Relaxed structures from a DFT study of Mn at the coincidence interface of Ru(0001) with Ti-terminated TiN(111)

They can include metastable forms and reference structures, such as a clean host or a free molecule. Learned potentials proposed many of the starting structures, and made any amorphous part.

A periodic cell (MnN39Ru95Ti52, net moment 2.2 μB), relaxed in r2SCAN with the first 42 atoms held:
187
Lattice="10.8172 0 0 -5.4086 9.368 0 5.4086 -3.1227 22.3658" pbc="T T T"
N 11.245 -1.65 18.346
N 12.058 1.209 18.323
N 4.123 1.935 18.346
N 9.988 3.342 18.346
N 8.332 -2.351 18.398
N 14.12 -0.964 18.357
N 6.186 -0.238 18.398
N 9.146 0.509 18.357
N 7.038 2.648 18.37
N 2.091 4.081 18.357
N 4.997 4.837 18.37
N 7.913 5.509 18.37
N 0.021 6.216 18.398
Ti 4.906 -1.505 19.528
Ti 7.875 -0.608 19.528
Ti 10.822 0.037 19.503
Ti 2.873 0.724 19.503
Ti 5.772 1.468 19.542
Ti 11.661 2.865 19.503
Ti 6.649 4.332 19.535
Ti 9.567 5.004 19.542
Ti 1.758 5.74 19.528
Ti 4.608 6.523 19.542
Ti 12.869 -2.195 19.551
Ti 8.705 2.208 19.551
Ti 3.782 3.613 19.551
Ru 5.323 3.512 21.736
Ru 8.022 3.593 21.736
Ru 6.603 5.89 21.736
Ru 10.685 -1.152 21.754
Ru 13.416 -1.059 21.762
Ru 3.972 1.2 21.754
Ru 6.758 1.179 21.762
Ru 9.415 1.167 21.762
Ru 12.058 1.209 21.77
Ru 2.526 3.518 21.762
Ru 10.7 3.578 21.754
Ru 3.865 5.813 21.762
Ru 9.325 6.002 21.762
Ru 8.022 -1.197 21.864
Ru 5.342 -1.083 21.864
Ru 1.175 5.907 21.864
Ru 5.277 0.407 1.531
Ru 7.974 0.437 1.531
Ru 3.95 2.764 1.549
Ru 6.638 2.767 1.522
Ru -0.084 5.109 1.534
Ru 2.61 5.133 1.533
Ru 5.296 5.126 1.522
Ru 8.009 5.106 1.522
Ru -1.46 7.429 1.538
Ru 1.238 7.455 1.506
Ru 3.934 7.483 1.538
Ru 2.586 0.4 1.587
Ru 10.683 0.445 1.588
Ru 1.265 2.783 1.589
Ru 9.356 2.783 1.55
Ru 6.635 7.455 1.553
Ru 3.952 -0.373 3.649
Ru 6.641 -0.357 3.647
Ru 5.301 1.981 3.646
Ru 7.991 1.995 3.645
Ru -1.462 4.344 3.647
Ru 3.948 4.337 3.646
Ru 6.646 4.332 3.646
Ru -2.817 6.668 3.645
Ru 2.588 6.683 3.649
Ru 5.28 6.675 3.647
Ru 1.227 -0.359 3.686
Ru 9.327 -0.349 3.653
Ru -0.118 2.006 3.668
Ru 2.603 1.989 3.669
Ru 1.251 4.349 3.657
Ru -0.108 6.674 3.651
Ru 2.591 0.421 5.78
Ru 5.296 0.427 5.821
Ru 7.99 0.439 5.823
Ru 10.688 0.434 5.784
Ru 1.243 2.778 5.796
Ru 3.961 2.771 5.811
Ru 6.649 2.779 5.82
Ru 9.34 2.794 5.812
Ru -0.119 5.123 5.82
Ru 2.599 5.116 5.818
Ru 5.294 5.109 5.821
Ru 7.988 5.119 5.82
Ru 6.631 7.446 5.801
Ru -1.48 7.452 5.827
Ru 1.235 7.458 5.822
Ru 3.937 7.455 5.828
Ru 3.931 -0.361 7.926
Mn 12.008 -0.365 7.874
Ru 6.646 -0.345 7.943
Ru 9.34 -0.347 7.927
Ru 2.6 1.977 7.879
Ru 5.316 1.986 7.935
Ru 8.011 2.013 7.934
Ru 10.701 2.024 7.888
Ru 1.244 4.336 7.912
Ru 3.945 4.307 7.93
Ru 9.338 4.362 7.93
Ru -0.13 6.685 7.942
Ru 2.582 6.665 7.944
Ru 5.27 6.654 7.944
Ru 7.966 6.687 7.938
Ru 6.641 4.332 7.962
Ru 2.479 0.362 9.963
Ru 10.678 0.503 9.977
Ru 1.294 2.765 9.964
Ru 5.284 0.362 10.068
Ru 7.993 0.445 10.077
Ru 3.958 2.668 10.062
Ru 6.687 2.779 10.101
Ru 9.419 2.861 10.069
Ru -0.055 5.149 10.072
Ru 2.585 5.088 10.078
Ru 5.262 5.062 10.094
Ru 7.967 5.153 10.093
Ru -1.499 7.467 10.081
Ru 1.229 7.459 10.066
Ru 3.868 7.496 10.069
Ru 6.528 7.505 10.085
Ti 5.019 -1.432 12.33
Ti 7.891 -0.747 12.332
Ti 10.839 -0.1 12.305
Ti 2.998 0.797 12.275
Ti 5.845 1.486 12.281
Ti 8.697 2.136 12.288
Ti 0.733 2.92 12.305
Ti 3.737 3.656 12.29
Ti 6.655 4.327 12.299
Ti 9.52 5.049 12.284
Ti 1.64 5.796 12.329
Ti 4.596 6.453 12.282
Ti 7.523 7.19 12.284
N 12.526 -0.469 13.433
N 10.381 1.644 13.433
N 2.467 2.44 13.431
N 9.565 -1.216 13.476
N 4.589 0.256 13.475
N 7.466 0.942 13.488
N 5.389 3.15 13.463
N 8.304 3.822 13.463
N 0.392 4.58 13.477
N 3.313 5.318 13.487
N 6.262 6.011 13.462
N -1.641 6.727 13.486
N 1.244 7.452 13.512
Ti 12.064 1.206 14.63
Ti 11.238 -1.678 14.671
Ti 3.328 -0.953 14.661
Ti 6.225 -0.237 14.682
Ti 9.147 0.482 14.665
Ti 4.152 1.938 14.668
Ti 7.052 2.638 14.676
Ti 9.972 3.36 14.671
Ti 2.072 4.094 14.664
Ti 4.986 4.828 14.678
Ti 7.915 5.523 14.676
Ti 0.003 6.244 14.682
Ti 2.91 6.983 14.683
N 12.902 -2.159 15.91
N 4.987 -1.438 15.934
N 7.895 -0.712 15.935
N 10.817 0.005 15.897
N 2.906 0.731 15.895
N 5.807 1.452 15.922
N 8.722 2.161 15.91
N 11.641 2.886 15.896
N 3.736 3.62 15.91
N 6.651 4.33 15.916
N 9.565 5.039 15.922
N 1.661 5.774 15.935
N 4.58 6.5 15.923
Ti 12.485 -0.471 17.149
Ti 6.65 -1.914 17.199
Ti 9.564 -1.189 17.167
Ti 4.564 0.247 17.167
Ti 7.471 0.97 17.162
Ti 10.392 1.677 17.151
Ti 2.482 2.418 17.151
Ti 5.386 3.138 17.157
Ti 8.315 3.832 17.156
Ti 0.413 4.567 17.168
Ti 3.329 5.301 17.161
Ti 6.251 6.022 17.157
Ti 9.151 6.721 17.162

A periodic cell (MnN39Ru95Ti52, net moment 2.5 μB), relaxed in r2SCAN with the first 42 atoms held:
187
Lattice="10.8172 0 0 -5.4086 9.368 0 5.4086 -3.1227 22.3658" pbc="T T T"
N 11.245 -1.65 18.346
N 12.058 1.209 18.323
N 4.123 1.935 18.346
N 9.988 3.342 18.346
N 8.332 -2.351 18.398
N 14.12 -0.964 18.357
N 6.186 -0.238 18.398
N 9.146 0.509 18.357
N 7.038 2.648 18.37
N 2.091 4.081 18.357
N 4.997 4.837 18.37
N 7.913 5.509 18.37
N 0.021 6.216 18.398
Ti 4.906 -1.505 19.528
Ti 7.875 -0.608 19.528
Ti 10.822 0.037 19.503
Ti 2.873 0.724 19.503
Ti 5.772 1.468 19.542
Ti 11.661 2.865 19.503
Ti 6.649 4.332 19.535
Ti 9.567 5.004 19.542
Ti 1.758 5.74 19.528
Ti 4.608 6.523 19.542
Ti 12.869 -2.195 19.551
Ti 8.705 2.208 19.551
Ti 3.782 3.613 19.551
Ru 5.323 3.512 21.736
Ru 8.022 3.593 21.736
Ru 6.603 5.89 21.736
Ru 10.685 -1.152 21.754
Ru 13.416 -1.059 21.762
Ru 3.972 1.2 21.754
Ru 6.758 1.179 21.762
Ru 9.415 1.167 21.762
Ru 12.058 1.209 21.77
Ru 2.526 3.518 21.762
Ru 10.7 3.578 21.754
Ru 3.865 5.813 21.762
Ru 9.325 6.002 21.762
Ru 8.022 -1.197 21.864
Ru 5.342 -1.083 21.864
Ru 1.175 5.907 21.864
Ru 5.279 0.4 1.533
Ru 7.976 0.429 1.532
Ru 6.639 2.758 1.522
Ru 9.358 2.774 1.549
Ru -0.082 5.1 1.532
Ru 2.613 5.124 1.532
Ru 5.299 5.117 1.522
Ru 8.011 5.098 1.523
Ru -1.457 7.42 1.53
Ru 1.24 7.447 1.504
Ru 6.638 7.447 1.549
Ru 3.936 7.474 1.531
Ru 2.591 0.394 1.584
Ru 10.685 0.438 1.593
Ru 1.267 2.774 1.585
Ru 3.953 2.755 1.55
Ru 6.643 -0.372 3.645
Ru 5.304 1.966 3.648
Ru 7.995 1.98 3.648
Ru -1.458 4.329 3.645
Ru 3.953 4.321 3.647
Ru 6.649 4.317 3.645
Ru -2.814 6.651 3.644
Ru -0.103 6.658 3.646
Ru 2.589 6.666 3.644
Ru 5.287 6.658 3.65
Ru 1.234 -0.376 3.67
Ru 3.955 -0.387 3.653
Ru 9.332 -0.364 3.65
Ru -0.113 1.99 3.673
Ru 2.608 1.973 3.672
Ru 1.255 4.335 3.654
Ru 2.601 0.403 5.786
Ru 5.305 0.407 5.822
Ru 7.994 0.424 5.811
Ru 10.694 0.414 5.794
Ru 3.965 2.745 5.818
Ru 1.256 2.758 5.788
Ru 6.658 2.756 5.824
Ru 9.343 2.771 5.803
Ru -0.11 5.098 5.823
Ru 2.603 5.092 5.82
Ru 5.3 5.088 5.823
Ru 7.995 5.095 5.82
Ru -1.467 7.425 5.819
Ru 1.241 7.436 5.821
Ru 3.941 7.427 5.804
Ru 6.636 7.414 5.8
Ru 3.944 -0.388 7.914
Ru 6.665 -0.37 7.942
Ru 9.344 -0.377 7.891
Ru 12.041 -0.391 7.858
Ru 2.612 1.942 7.897
Ru 5.324 1.958 7.937
Ru 8.029 1.983 7.947
Ru 10.709 1.994 7.881
Ru 1.253 4.3 7.916
Ru 3.954 4.279 7.933
Ru 9.348 4.331 7.932
Ru 2.592 6.638 7.937
Ru 5.276 6.636 7.943
Ru -0.118 6.655 7.941
Ru 7.971 6.657 7.93
Ru 6.652 4.308 7.96
Mn 10.678 0.476 9.861
Ru 2.548 0.336 9.977
Ru 1.309 2.724 9.994
Ru 5.298 0.33 10.07
Ru 8.03 0.421 10.093
Ru 3.975 2.635 10.075
Ru 6.703 2.751 10.098
Ru 9.434 2.832 10.084
Ru 5.275 5.044 10.093
Ru -0.039 5.115 10.069
Ru 2.596 5.057 10.071
Ru 7.974 5.132 10.095
Ru -1.484 7.431 10.071
Ru 1.238 7.428 10.06
Ru 3.881 7.46 10.067
Ru 6.535 7.463 10.071
Ti 5.014 -1.417 12.331
Ti 7.891 -0.735 12.327
Ti 10.83 -0.081 12.319
Ti 2.974 0.815 12.302
Ti 5.836 1.493 12.283
Ti 8.68 2.153 12.298
Ti 0.725 2.944 12.317
Ti 3.731 3.664 12.292
Ti 6.647 4.339 12.3
Ti 9.516 5.061 12.283
Ti 1.641 5.807 12.328
Ti 4.598 6.463 12.278
Ti 7.526 7.211 12.287
N 12.51 -0.457 13.435
N 10.374 1.66 13.43
N 2.459 2.458 13.443
N 9.569 -1.204 13.468
N 4.581 0.266 13.478
N 7.458 0.951 13.493
N 5.385 3.159 13.465
N 8.3 3.837 13.468
N 0.389 4.598 13.484
N 3.312 5.329 13.486
N 6.263 6.022 13.463
N -1.644 6.738 13.488
N 1.24 7.461 13.511
Ti 12.053 1.218 14.639
Ti 11.236 -1.665 14.669
Ti 3.318 -0.943 14.662
Ti 6.221 -0.23 14.684
Ti 9.143 0.493 14.667
Ti 4.148 1.947 14.672
Ti 7.045 2.647 14.679
Ti 9.969 3.368 14.672
Ti 2.07 4.106 14.67
Ti 4.983 4.837 14.678
Ti 7.913 5.532 14.676
Ti -0.001 6.253 14.682
Ti 2.913 6.995 14.68
N 12.9 -2.153 15.911
N 4.983 -1.432 15.935
N 7.893 -0.707 15.935
N 10.813 0.011 15.897
N 2.902 0.737 15.899
N 5.805 1.457 15.924
N 8.719 2.166 15.911
N 11.638 2.894 15.9
N 3.735 3.627 15.912
N 6.649 4.337 15.917
N 9.563 5.046 15.924
N 1.661 5.783 15.935
N 4.578 6.506 15.923
Ti 6.65 -1.912 17.199
Ti 9.563 -1.187 17.167
Ti 12.485 -0.468 17.152
Ti 4.563 0.249 17.168
Ti 7.47 0.971 17.162
Ti 10.39 1.681 17.153
Ti 2.481 2.421 17.153
Ti 5.384 3.141 17.158
Ti 8.314 3.834 17.156
Ti 0.411 4.57 17.169
Ti 3.329 5.304 17.163
Ti 6.249 6.025 17.156
Ti 9.15 6.725 17.163

A periodic cell (MnN39Ru95Ti52, net moment 1.7 μB), relaxed in r2SCAN with the first 42 atoms held:
187
Lattice="10.8172 0 0 -5.4086 9.368 0 5.4086 -3.1227 22.3658" pbc="T T T"
N 11.245 -1.65 18.346
N 12.058 1.209 18.323
N 4.123 1.935 18.346
N 9.988 3.342 18.346
N 8.332 -2.351 18.398
N 14.12 -0.964 18.357
N 6.186 -0.238 18.398
N 9.146 0.509 18.357
N 7.038 2.648 18.37
N 2.091 4.081 18.357
N 4.997 4.837 18.37
N 7.913 5.509 18.37
N 0.021 6.216 18.398
Ti 4.906 -1.505 19.528
Ti 7.875 -0.608 19.528
Ti 10.822 0.037 19.503
Ti 2.873 0.724 19.503
Ti 5.772 1.468 19.542
Ti 11.661 2.865 19.503
Ti 6.649 4.332 19.535
Ti 9.567 5.004 19.542
Ti 1.758 5.74 19.528
Ti 4.608 6.523 19.542
Ti 12.869 -2.195 19.551
Ti 8.705 2.208 19.551
Ti 3.782 3.613 19.551
Ru 5.323 3.512 21.736
Ru 8.022 3.593 21.736
Ru 6.603 5.89 21.736
Ru 10.685 -1.152 21.754
Ru 13.416 -1.059 21.762
Ru 3.972 1.2 21.754
Ru 6.758 1.179 21.762
Ru 9.415 1.167 21.762
Ru 12.058 1.209 21.77
Ru 2.526 3.518 21.762
Ru 10.7 3.578 21.754
Ru 3.865 5.813 21.762
Ru 9.325 6.002 21.762
Ru 8.022 -1.197 21.864
Ru 5.342 -1.083 21.864
Ru 1.175 5.907 21.864
Ru 5.277 0.405 1.532
Ru 7.976 0.434 1.534
Ru 6.637 2.764 1.521
Ru -0.084 5.107 1.534
Ru 2.611 5.13 1.53
Ru 5.297 5.123 1.521
Ru 8.009 5.104 1.523
Ru -1.459 7.426 1.533
Ru 1.239 7.454 1.511
Ru 3.934 7.483 1.535
Ru 2.589 0.399 1.584
Ru 10.68 0.444 1.587
Ru 1.265 2.781 1.584
Ru 3.951 2.761 1.55
Ru 9.357 2.78 1.554
Ru 6.637 7.452 1.555
Ru 6.64 -0.363 3.645
Ru 5.3 1.977 3.648
Ru 7.992 1.993 3.643
Ru -1.461 4.338 3.648
Ru 3.949 4.331 3.646
Ru 6.646 4.328 3.644
Ru -2.819 6.664 3.648
Ru 2.586 6.677 3.643
Ru 5.285 6.669 3.643
Ru 1.23 -0.365 3.668
Ru 3.95 -0.376 3.654
Ru 9.33 -0.352 3.667
Ru -0.118 2.001 3.67
Ru 2.603 1.983 3.672
Ru 1.252 4.346 3.655
Ru -0.105 6.67 3.65
Ru 2.592 0.412 5.794
Ru 5.299 0.419 5.824
Ru 7.995 0.433 5.807
Ru 10.688 0.43 5.782
Ru 1.245 2.776 5.793
Ru 3.962 2.763 5.813
Ru 6.65 2.773 5.82
Ru 9.341 2.786 5.814
Ru -0.115 5.116 5.82
Ru 2.599 5.109 5.82
Ru 5.295 5.101 5.82
Ru 7.988 5.11 5.817
Ru -1.474 7.442 5.82
Ru 3.933 7.449 5.805
Ru 6.628 7.437 5.815
Ru 1.24 7.453 5.828
Ru 3.933 -0.368 7.915
Mn 9.333 -0.36 7.911
Ru 12.02 -0.373 7.883
Ru 2.607 1.967 7.883
Ru 5.315 1.976 7.935
Ru 8.016 2.005 7.936
Ru 10.702 2.016 7.885
Ru 1.245 4.327 7.915
Ru 3.948 4.295 7.933
Ru 9.342 4.356 7.932
Ru 5.271 6.65 7.933
Ru -0.125 6.677 7.943
Ru 2.585 6.654 7.949
Ru 7.964 6.675 7.933
Ru 6.66 -0.354 7.952
Ru 6.645 4.325 7.959
Ru 2.535 0.369 9.971
Ru 10.636 0.469 9.95
Ru 1.292 2.748 9.968
Ru 5.274 0.346 10.069
Ru 8.024 0.448 10.098
Ru 3.965 2.652 10.076
Ru 6.684 2.773 10.091
Ru 9.427 2.849 10.068
Ru -0.051 5.142 10.073
Ru 2.587 5.07 10.074
Ru 5.271 5.058 10.091
Ru 7.968 5.147 10.097
Ru 1.233 7.446 10.066
Ru -1.495 7.455 10.078
Ru 3.884 7.508 10.075
Ru 6.533 7.475 10.066
Ti 5.016 -1.428 12.332
Ti 7.882 -0.741 12.332
Ti 10.838 -0.089 12.297
Ti 2.989 0.802 12.303
Ti 5.841 1.49 12.278
Ti 8.693 2.146 12.296
Ti 0.728 2.933 12.306
Ti 3.735 3.661 12.292
Ti 6.65 4.337 12.297
Ti 9.517 5.054 12.284
Ti 1.639 5.8 12.331
Ti 4.59 6.461 12.269
Ti 7.527 7.201 12.289
N 12.522 -0.464 13.434
N 10.379 1.65 13.43
N 2.463 2.449 13.436
N 9.566 -1.211 13.472
N 4.589 0.261 13.478
N 7.463 0.948 13.49
N 5.388 3.155 13.463
N 8.301 3.829 13.465
N 0.391 4.587 13.48
N 3.312 5.324 13.486
N 6.261 6.018 13.46
N -1.643 6.731 13.489
N 1.241 7.457 13.512
Ti 12.059 1.211 14.632
Ti 11.237 -1.673 14.666
Ti 3.325 -0.95 14.665
Ti 6.223 -0.233 14.684
Ti 9.147 0.486 14.663
Ti 4.15 1.943 14.671
Ti 7.049 2.643 14.677
Ti 9.972 3.364 14.671
Ti 2.071 4.098 14.667
Ti 4.985 4.834 14.675
Ti 7.914 5.526 14.676
Ti 0.001 6.247 14.682
Ti 2.91 6.987 14.681
N 12.901 -2.156 15.91
N 4.986 -1.436 15.936
N 7.895 -0.71 15.935
N 10.815 0.008 15.896
N 2.905 0.734 15.898
N 5.807 1.455 15.923
N 8.721 2.163 15.91
N 11.64 2.889 15.897
N 3.736 3.624 15.91
N 6.649 4.333 15.916
N 9.564 5.042 15.923
N 1.661 5.777 15.936
N 4.579 6.503 15.922
Ti 6.65 -1.914 17.2
Ti 9.564 -1.188 17.166
Ti 12.485 -0.469 17.151
Ti 4.564 0.248 17.168
Ti 7.471 0.97 17.161
Ti 10.391 1.679 17.151
Ti 2.481 2.419 17.152
Ti 5.385 3.14 17.157
Ti 8.315 3.833 17.157
Ti 0.412 4.568 17.168
Ti 3.329 5.302 17.161
Ti 6.25 6.024 17.156
Ti 9.151 6.723 17.163

A periodic cell (MnN39Ru95Ti52, net moment 2.2 μB), relaxed in r2SCAN with the first 42 atoms held:
187
Lattice="10.8172 0 0 -5.4086 9.368 0 5.4086 -3.1227 22.3658" pbc="T T T"
N 11.245 -1.65 18.346
N 12.058 1.209 18.323
N 4.123 1.935 18.346
N 9.988 3.342 18.346
N 8.332 -2.351 18.398
N 14.12 -0.964 18.357
N 6.186 -0.238 18.398
N 9.146 0.509 18.357
N 7.038 2.648 18.37
N 2.091 4.081 18.357
N 4.997 4.837 18.37
N 7.913 5.509 18.37
N 0.021 6.216 18.398
Ti 4.906 -1.505 19.528
Ti 7.875 -0.608 19.528
Ti 10.822 0.037 19.503
Ti 2.873 0.724 19.503
Ti 5.772 1.468 19.542
Ti 11.661 2.865 19.503
Ti 6.649 4.332 19.535
Ti 9.567 5.004 19.542
Ti 1.758 5.74 19.528
Ti 4.608 6.523 19.542
Ti 12.869 -2.195 19.551
Ti 8.705 2.208 19.551
Ti 3.782 3.613 19.551
Ru 5.323 3.512 21.736
Ru 8.022 3.593 21.736
Ru 6.603 5.89 21.736
Ru 10.685 -1.152 21.754
Ru 13.416 -1.059 21.762
Ru 3.972 1.2 21.754
Ru 6.758 1.179 21.762
Ru 9.415 1.167 21.762
Ru 12.058 1.209 21.77
Ru 2.526 3.518 21.762
Ru 10.7 3.578 21.754
Ru 3.865 5.813 21.762
Ru 9.325 6.002 21.762
Ru 8.022 -1.197 21.864
Ru 5.342 -1.083 21.864
Ru 1.175 5.907 21.864
Ru 5.278 0.407 1.534
Ru 7.975 0.436 1.531
Ru 3.951 2.761 1.549
Ru 6.638 2.765 1.519
Ru -0.083 5.106 1.533
Ru 2.613 5.131 1.538
Ru 5.297 5.126 1.524
Ru 8.01 5.105 1.528
Ru -1.457 7.426 1.53
Ru 1.239 7.454 1.503
Ru 3.937 7.48 1.535
Ru 2.589 0.401 1.583
Ru 10.684 0.445 1.592
Ru 1.265 2.782 1.586
Ru 9.358 2.782 1.552
Ru 6.635 7.452 1.552
Ru 6.642 -0.359 3.648
Ru 5.302 1.978 3.647
Ru 7.993 1.992 3.643
Ru -1.46 4.342 3.649
Ru 3.949 4.333 3.642
Ru 6.65 4.328 3.638
Ru -2.815 6.665 3.64
Ru -0.104 6.672 3.647
Ru 2.588 6.68 3.643
Ru 1.23 -0.36 3.668
Ru 3.953 -0.374 3.654
Ru 9.331 -0.348 3.651
Ru -0.115 2.001 3.675
Ru 2.605 1.984 3.672
Ru 1.254 4.348 3.657
Ru 5.284 6.672 3.661
Ru 2.593 0.415 5.794
Ru 5.3 0.424 5.822
Ru 7.993 0.439 5.819
Ru 10.691 0.429 5.799
Ru 1.248 2.779 5.794
Ru 3.962 2.768 5.816
Ru 6.652 2.777 5.819
Ru 9.341 2.791 5.809
Ru -0.114 5.12 5.82
Ru 2.606 5.115 5.824
Ru 5.297 5.107 5.803
Ru 7.987 5.116 5.824
Ru -1.472 7.442 5.82
Ru 6.635 7.44 5.789
Ru 1.24 7.452 5.824
Ru 3.941 7.45 5.805
Ru 3.935 -0.365 7.915
Ru 12.024 -0.369 7.883
Ru 6.654 -0.35 7.943
Ru 9.345 -0.344 7.918
Ru 2.607 1.967 7.882
Ru 5.316 1.977 7.935
Ru 8.015 2.011 7.931
Ru 10.704 2.017 7.88
Ru 1.249 4.333 7.915
Ru 3.95 4.301 7.938
Ru 9.343 4.357 7.932
Ru -0.127 6.679 7.941
Ru 7.959 6.673 7.935
Ru 6.647 4.329 7.961
Mn 5.257 6.642 7.953
Ru 2.597 6.661 7.95
Ru 2.533 0.371 9.969
Ru 10.674 0.496 9.968
Ru 1.297 2.757 9.968
Ru 5.281 0.351 10.075
Ru 8.013 0.453 10.068
Ru 3.962 2.652 10.07
Ru 6.687 2.768 10.091
Ru 9.433 2.851 10.072
Ru -0.049 5.142 10.07
Ru 2.593 5.084 10.072
Ru 5.279 5.059 10.122
Ru 7.971 5.142 10.092
Ru -1.496 7.457 10.072
Ru 1.226 7.453 10.056
Ru 3.861 7.515 10.119
Ru 6.504 7.457 10.08
Ti 5.015 -1.43 12.326
Ti 7.89 -0.747 12.327
Ti 10.832 -0.095 12.308
Ti 2.987 0.802 12.303
Ti 5.84 1.488 12.281
Ti 8.691 2.143 12.29
Ti 0.725 2.923 12.306
Ti 3.733 3.66 12.291
Ti 6.645 4.335 12.298
Ti 9.517 5.052 12.283
Ti 1.638 5.798 12.329
Ti 4.596 6.455 12.281
Ti 7.521 7.206 12.276
N 12.52 -0.465 13.434
N 10.374 1.646 13.435
N 2.461 2.447 13.435
N 9.562 -1.214 13.482
N 4.588 0.258 13.476
N 7.463 0.945 13.486
N 5.386 3.154 13.463
N 8.301 3.827 13.463
N 0.389 4.582 13.476
N 3.311 5.321 13.489
N 6.264 6.016 13.466
N -1.645 6.73 13.486
N 1.241 7.454 13.508
Ti 12.059 1.209 14.634
Ti 11.239 -1.674 14.671
Ti 3.325 -0.953 14.662
Ti 6.223 -0.236 14.679
Ti 9.142 0.486 14.667
Ti 4.149 1.941 14.671
Ti 7.049 2.641 14.676
Ti 9.97 3.361 14.67
Ti 2.068 4.094 14.665
Ti 4.984 4.83 14.677
Ti 7.915 5.526 14.672
Ti 0.002 6.245 14.68
Ti 2.907 6.985 14.683
N 12.902 -2.157 15.91
N 4.986 -1.437 15.934
N 7.893 -0.711 15.935
N 10.814 0.007 15.898
N 2.904 0.732 15.898
N 5.806 1.453 15.922
N 8.72 2.163 15.91
N 11.639 2.888 15.898
N 3.735 3.622 15.91
N 6.649 4.332 15.916
N 9.564 5.042 15.922
N 1.66 5.775 15.936
N 4.579 6.501 15.923
Ti 6.649 -1.913 17.199
Ti 9.564 -1.189 17.167
Ti 12.485 -0.469 17.151
Ti 4.564 0.248 17.167
Ti 7.47 0.97 17.161
Ti 10.391 1.678 17.151
Ti 2.481 2.419 17.152
Ti 5.385 3.139 17.159
Ti 8.314 3.832 17.156
Ti 0.411 4.568 17.168
Ti 3.329 5.301 17.161
Ti 6.25 6.022 17.156
Ti 9.15 6.723 17.161
